Relaxed structures: Fddd TiGe2(010) on Pa-3 PdAs2(111)

3 cells of TiGe2(010) on 1 of PdAs2(111), with [301] along [10-1]; the film is strained by −2.2% and −2.8% in the plane and +1.4% along its normal. The learned potential PET-MAD placed the film on the substrate, for up to three pairs of terminations. DFT then relaxed up to 6 Å on each side of the interface, with the rest of the substrate held and the rest of the film rigid, and the same atoms of each slab alone.

The interface (32 As, 36 Ge, 16 Pd and 18 Ti atoms), relaxed in r2SCAN+rVV10:
102
Lattice="8.4995 0 0 -4.2497 7.3608 0 0 0 40.32" pbc="T T F"
As 4.25 2.45 7.036
As 2.139 0.982 7.46
As 6.575 1.349 7.458
As 4.037 5.025 7.462
Pd 0.005 0.003 8.473
Pd 4.275 0.147 8.489
Pd 2.243 3.59 8.484
Pd 6.234 3.623 8.482
As -0.001 4.905 8.817
As 6.374 0.096 9.768
As 1.146 1.802 9.769
As 5.235 5.468 9.765
As 3.124 0.646 10.604
As 6.382 2.385 10.604
As 3.246 4.333 10.602
As 0.001 4.908 11.281
Pd -0.009 2.468 11.946
Pd 4.251 2.454 11.928
Pd -2.107 6.137 11.941
Pd 2.119 6.118 11.943
As 0 0 12.463
As 5.238 0.571 13.27
As 2.125 2.539 13.27
As 5.386 4.251 13.27
As -1.136 3.11 14.077
As 2.125 4.822 14.077
As -0.989 6.79 14.077
As 0 0 14.884
Pd 2.128 1.237 15.412
Pd 6.357 1.227 15.418
Pd -0.022 4.913 15.397
Pd 4.258 4.901 15.408
As 4.26 2.464 16.005
As 0.951 3.037 16.686
As 1.076 6.704 16.746
As -2.122 4.971 16.784
As -1.03 1.897 17.542
As 3.073 5.553 17.483
As -2.102 7.276 17.526
As 4.278 2.429 18.465
Pd 2.15 3.7 18.779
Pd 4.208 7.33 18.776
Pd -0.02 7.316 18.932
Pd -2.113 3.676 18.97
As 0.029 4.901 19.564
As 1.231 1.818 19.909
As 5.244 5.566 20.174
As 6.407 0.06 20.253
Ge 2.514 4.793 21.041
Ge 6.783 2.425 21.116
Ge -1.66 7.297 21.059
Ti 4.689 3.756 21.878
Ti 0.489 6.163 21.87
Ti 0.364 1.198 22.042
Ge 4.66 1.282 22.532
Ge 0.424 3.694 22.565
Ge 4.646 6.133 22.769
Ge 2.545 2.484 23.233
Ge -1.677 4.939 23.236
Ge 6.74 0.025 23.305
Ti 2.52 0.036 23.978
Ti 6.797 2.487 23.989
Ti 2.537 4.926 23.984
Ge 4.673 3.707 24.722
Ge 0.399 6.157 24.729
Ge 0.409 1.26 24.789
Ge 4.66 1.254 25.429
Ge 0.418 3.716 25.463
Ge 4.652 6.159 25.494
Ti 2.542 2.485 26.122
Ti -1.71 4.934 26.124
Ti 6.778 0.035 26.165
Ge 2.534 0.031 26.9
Ge 6.783 2.484 26.9
Ge 2.534 4.938 26.9
Ge 0.41 1.257 27.636
Ge 4.66 3.71 27.636
Ge 0.41 6.164 27.636
Ti 4.658 1.258 28.365
Ti 0.408 3.712 28.365
Ti 4.658 6.166 28.365
Ge 6.784 0.033 29.099
Ge 2.534 2.486 29.099
Ge -1.715 4.94 29.099
Ge 2.534 0.034 29.779
Ge 6.783 2.487 29.779
Ge 2.533 4.941 29.779
Ti 0.408 1.26 30.454
Ti 4.658 3.713 30.454
Ti 0.408 6.167 30.454
Ge 4.656 1.26 31.376
Ge 0.406 3.713 31.376
Ge 4.656 6.167 31.376
Ge 6.776 0.027 32.008
Ge 2.526 2.481 32.008
Ge -1.724 4.934 32.008
Ti 2.54 0.026 32.548
Ti 6.79 2.48 32.548
Ti 2.54 4.934 32.548
Ge 0.406 1.233 33.313
Ge 4.656 3.687 33.313
Ge 0.406 6.141 33.313

The strained slab of Fddd TiGe2(010) alone (36 Ge and 18 Ti atoms), relaxed in r2SCAN+rVV10:
54
Lattice="8.4995 0 0 -4.2497 7.3608 0 0 0 25.6" pbc="T T F"
Ge 2.493 0.073 6.745
Ge 6.74 2.519 6.745
Ge 2.492 4.98 6.746
Ti 0.35 1.261 7.515
Ti 4.6 3.714 7.515
Ti 0.35 6.168 7.515
Ge 4.636 1.261 7.966
Ge 0.386 3.715 7.957
Ge 4.64 6.168 7.961
Ge 6.742 0.011 8.671
Ge 2.489 2.465 8.673
Ge -1.758 4.918 8.675
Ti 2.485 0.017 9.613
Ti 6.735 2.471 9.612
Ti 2.485 4.925 9.612
Ge 0.363 1.25 10.269
Ge 4.612 3.704 10.269
Ge 0.363 6.157 10.269
Ge 4.614 1.248 10.971
Ge 0.364 3.702 10.971
Ge 4.614 6.155 10.971
Ti 6.739 0.021 11.638
Ti 2.489 2.474 11.637
Ti -1.761 4.928 11.637
Ge 2.491 0.018 12.431
Ge 6.741 2.472 12.431
Ge 2.491 4.926 12.431
Ge 0.367 1.244 13.168
Ge 4.617 3.698 13.168
Ge 0.367 6.152 13.168
Ti 4.615 1.246 13.897
Ti 0.366 3.7 13.897
Ti 4.615 6.154 13.897
Ge 6.741 0.021 14.631
Ge 2.491 2.474 14.631
Ge -1.758 4.928 14.631
Ge 2.491 0.021 15.311
Ge 6.74 2.475 15.311
Ge 2.491 4.929 15.311
Ti 0.366 1.247 15.985
Ti 4.615 3.701 15.985
Ti 0.366 6.155 15.985
Ge 4.613 1.247 16.908
Ge 0.363 3.701 16.908
Ge 4.613 6.155 16.908
Ge 6.733 0.015 17.539
Ge 2.483 2.469 17.539
Ge -1.767 4.922 17.539
Ti 2.497 0.014 18.079
Ti 6.747 2.468 18.079
Ti 2.497 4.921 18.079
Ge 0.363 1.221 18.844
Ge 4.613 3.675 18.844
Ge 0.363 6.128 18.844

The interface (32 As, 36 Ge, 16 Pd and 18 Ti atoms), relaxed in r2SCAN+rVV10:
102
Lattice="8.4995 0 0 -4.2497 7.3608 0 0 0 40.32" pbc="T T F"
As 5.964 0.062 7.037
As 1.323 2.158 7.048
As 5.46 5.129 7.044
As -0.991 1.809 7.955
As 3.175 5.602 7.962
As -2.186 7.305 7.96
As 4.249 2.454 8.399
Pd 4.352 0.031 9.115
Pd 2.1 3.576 9.116
Pd 6.297 3.754 9.115
Pd -4.25 7.36 9.409
As -0.001 4.907 9.661
As 6.338 0.121 10.581
As 1.186 1.809 10.581
As 5.224 5.425 10.583
As 3.174 0.647 11.305
As 6.354 2.423 11.305
As 3.222 4.289 11.306
As 0 4.907 12.144
Pd 0 2.454 12.668
Pd 4.25 2.454 12.668
Pd -2.125 6.134 12.668
Pd 2.125 6.134 12.668
As 0 0 13.193
As 5.238 0.571 14
As 2.125 2.539 14
As 5.386 4.251 14
As -1.142 3.111 14.801
As 2.155 4.808 14.782
As -0.98 6.8 14.805
As -4.234 7.358 15.609
Pd 2.136 1.24 16.15
Pd 6.399 1.222 16.126
Pd 0.031 4.899 16.096
Pd 4.259 4.924 16.141
As 4.26 2.467 16.721
As -2.093 5.012 17.413
As 1.19 6.675 17.391
As 1.01 3.056 17.521
As -0.961 1.834 18.299
As -2.138 7.285 18.267
As 3.142 5.623 18.386
As 4.256 2.427 19.193
Pd -0.008 7.343 19.395
Pd 6.348 3.636 19.494
Pd 0.092 0.006 19.75
Pd 2.203 3.703 19.707
As 0.048 4.877 20.262
Ge 0.441 2.263 20.949
Ge 5.023 5.245 20.993
Ge 4.896 0.21 21.616
Ti 2.566 1.148 21.746
Ti 2.647 6.068 21.792
Ti -1.543 3.68 22.009
Ge 2.715 3.604 22.335
Ge 7.073 1.2 22.41
Ge -1.589 6.125 22.619
Ge 4.806 2.381 23.193
Ge 0.589 4.86 23.217
Ge -3.716 7.313 23.31
Ti 0.512 2.417 24.014
Ti 4.777 4.842 23.961
Ti 0.497 7.281 24.158
Ge 2.646 1.22 24.684
Ge 2.668 6.088 24.692
Ge -1.589 3.648 24.771
Ge 6.899 1.179 25.444
Ge 2.646 3.65 25.43
Ge -1.621 6.099 25.457
Ti 4.769 2.405 26.085
Ti 0.523 4.864 26.133
Ti -3.739 7.327 26.146
Ge 0.523 2.409 26.898
Ge 4.772 4.863 26.898
Ge 0.523 7.317 26.898
Ge 2.648 1.182 27.634
Ge -1.601 3.635 27.634
Ge 2.648 6.089 27.634
Ti 6.897 1.184 28.363
Ti 2.647 3.637 28.363
Ti -1.603 6.091 28.363
Ge 4.773 2.412 29.097
Ge 0.523 4.865 29.097
Ge -3.727 7.319 29.097
Ge 0.522 2.412 29.777
Ge 4.772 4.866 29.777
Ge 0.522 7.32 29.777
Ti 2.647 1.185 30.452
Ti -1.603 3.638 30.452
Ti 2.647 6.092 30.452
Ge 6.895 1.185 31.374
Ge 2.645 3.639 31.374
Ge -1.605 6.092 31.374
Ge 4.765 2.406 32.005
Ge 0.515 4.86 32.005
Ge -3.735 7.313 32.005
Ti 0.529 2.405 32.545
Ti 4.778 4.859 32.545
Ti 0.529 7.312 32.545
Ge 2.645 1.159 33.31
Ge -1.605 3.612 33.31
Ge 2.645 6.066 33.31

The interface (32 As, 36 Ge, 16 Pd and 18 Ti atoms), relaxed in r2SCAN+rVV10:
102
Lattice="8.4995 0 0 -4.2497 7.3608 0 0 0 40.32" pbc="T T F"
As 4.246 7.359 7.001
Pd 2.059 1.185 7.583
Pd 6.438 1.186 7.582
Pd -0.002 4.902 7.627
Pd 4.238 4.981 7.584
As 4.248 2.452 7.858
As 1.042 3.054 8.746
As -2.129 4.93 8.739
As 1.079 6.73 8.743
As -0.935 1.91 9.621
As 3.059 5.601 9.627
As -2.126 7.209 9.623
As 4.249 2.455 10.312
Pd 0 0.001 10.987
Pd 4.259 0.004 10.957
Pd 2.124 3.673 10.955
Pd 6.366 3.685 10.953
As -0.002 4.907 11.486
As 6.375 0.085 12.293
As 1.136 1.797 12.293
As 5.238 5.478 12.293
As 3.113 0.656 13.1
As 6.375 2.368 13.1
As 3.261 4.336 13.1
As 0 4.907 13.907
Pd 0 2.454 14.431
Pd 4.25 2.454 14.431
Pd -2.125 6.134 14.431
Pd 2.125 6.134 14.431
As 0.004 0.003 15.002
As 5.218 0.567 15.764
As 2.118 2.558 15.761
As 5.415 4.228 15.751
As -1.127 3.065 16.586
As 2.095 4.832 16.557
As -1.011 6.774 16.592
As -4.243 7.355 17.439
Pd 4.246 4.87 17.821
Pd 6.346 1.175 17.892
Pd 2.125 1.282 17.891
Pd -0.035 4.879 17.938
As 4.235 2.456 18.445
As -2.149 4.995 19.333
As 1.17 6.627 19.385
As 1.139 3.229 19.537
As 2.94 4.962 19.896
As -1.873 7.334 19.946
As 6.834 1.496 20.367
Ge 4.498 2.599 20.956
Ge 0.242 0.026 21.233
Ge -0.29 4.948 21.237
Ti 4.496 0.072 21.758
Ti 0.193 2.528 21.999
Ti 4.443 4.962 22.016
Ge 2.404 1.366 22.509
Ge 2.261 6.14 22.626
Ge -1.959 3.699 22.743
Ge 6.557 1.246 23.346
Ge -1.888 6.236 23.302
Ge 2.327 3.74 23.358
Ti 0.209 0.06 24.01
Ti 4.464 2.541 24.085
Ti 0.215 4.963 24.119
Ge 4.452 0.079 24.757
Ge 0.206 2.496 24.781
Ge 4.455 4.992 24.806
Ge 2.332 1.295 25.514
Ge -1.915 3.744 25.521
Ge 2.325 6.21 25.503
Ti 2.334 3.746 26.226
Ti -1.911 6.207 26.216
Ti 6.583 1.297 26.263
Ge 0.21 0.068 26.963
Ge 4.46 2.522 26.963
Ge 0.21 4.975 26.963
Ge 4.46 0.069 27.7
Ge 0.21 2.523 27.7
Ge 4.46 4.977 27.7
Ti 2.336 1.294 28.428
Ti -1.914 3.748 28.428
Ti 2.336 6.201 28.428
Ge 6.587 1.295 29.163
Ge 2.337 3.748 29.163
Ge -1.912 6.202 29.163
Ge 0.213 0.067 29.843
Ge 4.463 2.52 29.843
Ge 0.213 4.974 29.843
Ti 4.462 0.067 30.517
Ti 0.212 2.521 30.517
Ti 4.462 4.974 30.517
Ge 2.336 1.292 31.44
Ge -1.914 3.745 31.44
Ge 2.336 6.199 31.44
Ge 6.578 1.29 32.071
Ge 2.329 3.744 32.071
Ge -1.921 6.197 32.071
Ti 0.21 0.076 32.611
Ti 4.46 2.529 32.611
Ti 0.21 4.983 32.611
Ge 4.438 0.078 33.376
Ge 0.188 2.532 33.376
Ge 4.438 4.985 33.376
